Relaxed structures from a DFT study of the aqueous cleavage of the Si-O bond of Si(NH2)3-OSiH3 (a cluster model of silicon oxynitride) by water; 3 further explicit waters

They can include metastable forms and fragments. Learned potentials proposed many of the starting structures.

The reactants' complex (17 H, 3 N, 5 O and 2 Si atoms, singlet), relaxed in B3LYP-D4 in a continuum of water:
27
pbc="F F F"
N -1.977 0.4 -1.674
Si -0.453 0.686 -0.932
N -0.806 1.13 0.693
N 0.554 -0.714 -0.894
O 0.435 1.81 -1.744
Si 1.883 2.59 -1.803
O -2.942 -1.972 -0.258
O 0.937 -2.306 2.754
O -1.577 -1.249 2.099
O 2.422 -0.572 1.205
H -1.967 0.114 -2.654
H 1.793 -0.551 0.433
H -0.023 1.458 1.261
H -1.599 1.756 0.843
H 0.12 -1.583 -0.581
H 1.105 -0.906 -1.731
H 2.931 1.677 -2.32
H 2.269 3.055 -0.447
H 1.744 3.753 -2.709
H -2.671 -1.181 -0.78
H -2.484 -1.84 0.603
H 1.123 -3.193 2.411
H -2.702 1.109 -1.551
H -1.306 -0.408 1.653
H -0.725 -1.687 2.324
H 1.52 -1.702 2.229
H 2.396 0.325 1.572

The products' complex (17 H, 3 N, 5 O and 2 Si atoms, singlet), relaxed in B3LYP-D4 in a continuum of water:
27
pbc="F F F"
N -0.156 0.54 1.241
Si -1.398 -0.794 0.543
N -2.665 -2.131 -0.141
N -0.127 -1.969 0.506
O 1.82 1.261 -0.593
Si 3.175 1.93 -0.042
O -0.353 2.329 -1.505
O 1.559 -1.127 -1.758
O -1.759 0.11 -0.794
O -2.427 -0.647 1.856
H 0.634 0.758 0.578
H -0.62 1.435 1.425
H -2.804 -2.92 0.498
H -2.374 -2.522 -1.043
H 0.687 -1.854 1.107
H -0.34 -2.96 0.414
H 4.402 1.166 -0.435
H 3.383 3.328 -0.537
H 3.207 2.017 1.454
H 0.555 1.986 -1.214
H -1.255 0.932 -1.021
H 1.722 -0.224 -1.364
H 0.952 -1.532 -1.101
H -0.316 2.373 -2.471
H 0.273 0.259 2.129
H -3.587 -1.711 -0.292
H -2.19 -0.031 2.562

An intermediate (17 H, 3 N, 5 O and 2 Si atoms, singlet), relaxed in B3LYP-D4 in a continuum of water:
27
pbc="F F F"
N 1.562 -1.445 0.184
Si -0.163 -0.428 0.19
N -1.931 0.512 0.331
N -1.005 -1.926 0.124
O 0.237 0.174 1.705
Si 0.087 -0.261 3.274
O 2.529 0.348 -2.399
O -1.4 0.713 -3.076
O 0.199 3.112 -0.694
O 0.285 0.49 -1.051
H 1.647 -2.137 0.934
H 2.346 -0.797 0.292
H -2.529 0.196 1.1
H -1.772 1.513 0.472
H -2.014 -1.999 0.028
H -0.552 -2.82 -0.037
H 0.72 0.786 4.112
H -1.344 -0.39 3.655
H 0.76 -1.562 3.532
H 0.776 3.304 0.059
H 2.531 1.136 -2.96
H -0.756 0.601 -2.313
H -1.371 -0.131 -3.549
H 1.667 0.404 -1.878
H 1.72 -1.941 -0.698
H -2.48 0.429 -0.531
H 0.249 2.115 -0.807

An intermediate (17 H, 3 N, 5 O and 2 Si atoms, singlet), relaxed in B3LYP-D4 in a continuum of water:
27
pbc="F F F"
N -2.684 0.354 0.625
Si -0.977 0.294 0.636
N -0.285 -1.008 -0.483
N 0.129 1.518 1.066
O -0.777 -0.691 2.006
Si -0.961 -0.708 3.625
O -1.139 1.392 -1.122
O 1.088 1.656 -2.404
O 2.145 -0.433 -1.41
O 2.64 -2.629 -2.749
H -3.232 1.001 0.067
H -3.216 -0.04 1.394
H -0.248 -1.913 -0.004
H -0.838 -1.145 -1.335
H 0.698 1.446 1.903
H 0.343 2.339 0.511
H -0.066 0.285 4.278
H -2.363 -0.392 4.01
H -0.621 -2.06 4.131
H -1.8 1.087 -1.763
H -0.276 1.543 -1.647
H 1.578 2.446 -2.131
H 1.598 0.847 -2
H 2.778 -0.248 -0.701
H 0.729 -0.779 -0.812
H 2.493 -1.767 -2.238
H 3.265 -2.4 -3.452

An intermediate (17 H, 3 N, 5 O and 2 Si atoms, singlet), relaxed in B3LYP-D4 in a continuum of water:
27
pbc="F F F"
N -1.114 -0.222 -2.017
Si 0.461 0.623 -1.062
N -0.717 1.528 -0.131
N 0.926 -0.998 -0.557
O 1.827 1.365 -0.28
Si 2.55 1.435 1.174
O 0.451 -1.697 2.112
O -2.956 -1.536 -0.051
O 0.902 1.165 -2.598
O -1.779 -0.049 1.942
H -1.678 0.478 -2.506
H -0.804 -0.884 -2.734
H -1.626 1.726 -0.547
H -0.37 2.377 0.312
H 0.53 -1.797 -1.049
H 1.934 -1.14 -0.491
H 1.571 1.671 2.27
H 3.284 0.177 1.484
H 3.531 2.552 1.177
H 0.232 -2.641 2.11
H 1.717 1.687 -2.577
H -2.734 -2.466 0.107
H -1.039 -0.658 2.165
H 0.606 -1.464 1.151
H -1.751 -0.734 -1.383
H -2.582 -1.05 0.727
H -1.373 0.552 1.256

An intermediate (17 H, 3 N, 5 O and 2 Si atoms, singlet), relaxed in B3LYP-D4 in a continuum of water:
27
pbc="F F F"
N 2.647 0.691 0.42
Si 0.807 -0.041 0.295
N -1.004 -0.769 0.224
N 1.396 -1.551 0.85
O 0.31 1.109 1.402
Si 0.082 1.289 3.012
O -2.796 1.316 -0.993
O -1.362 -2.368 -2.306
O -1.273 0.186 -2.764
O 0.78 0.473 -1.263
H 2.645 1.688 0.185
H 3.059 0.611 1.355
H -1.116 -1.497 -0.5
H -1.688 -0.03 -0.008
H 2.376 -1.755 1.025
H 0.821 -2.385 0.931
H 1.367 1.14 3.745
H -0.464 2.645 3.257
H -0.875 0.275 3.526
H -2.436 2.194 -0.805
H -1.159 0.547 -3.654
H -0.519 -2.753 -2.588
H -1.32 -1.395 -2.596
H -2.236 0.957 -1.761
H 3.297 0.24 -0.232
H -1.298 -1.177 1.115
H -0.041 0.359 -1.874

An intermediate (17 H, 3 N, 5 O and 2 Si atoms, singlet), relaxed in B3LYP-D4 in a continuum of water:
27
pbc="F F F"
N 1.502 -0.614 0.129
Si -0.129 0.527 0.069
N -1.725 1.718 0.121
N -1.147 -0.92 -0.379
O -0.379 0.191 1.775
Si 0.248 0.86 3.118
O 0.943 -1.236 -3.257
O 0.113 -3.116 -1.304
O 0.847 1.936 0.497
O 0.09 0.82 -1.664
H 1.317 -1.495 0.615
H 2.274 -0.159 0.622
H -1.522 2.599 0.6
H -2.05 1.958 -0.819
H -1.765 -1.207 0.38
H -1.742 -0.74 -1.189
H -0.153 2.28 3.314
H -0.273 0.095 4.286
H 1.734 0.786 3.178
H 1.597 2.115 -0.085
H 0.703 -1.998 -2.686
H -0.582 -3.719 -1.607
H -0.385 -2.309 -0.912
H 0.634 -0.458 -2.729
H 1.844 -0.857 -0.804
H -2.511 1.284 0.61
H 0.52 1.658 -1.877
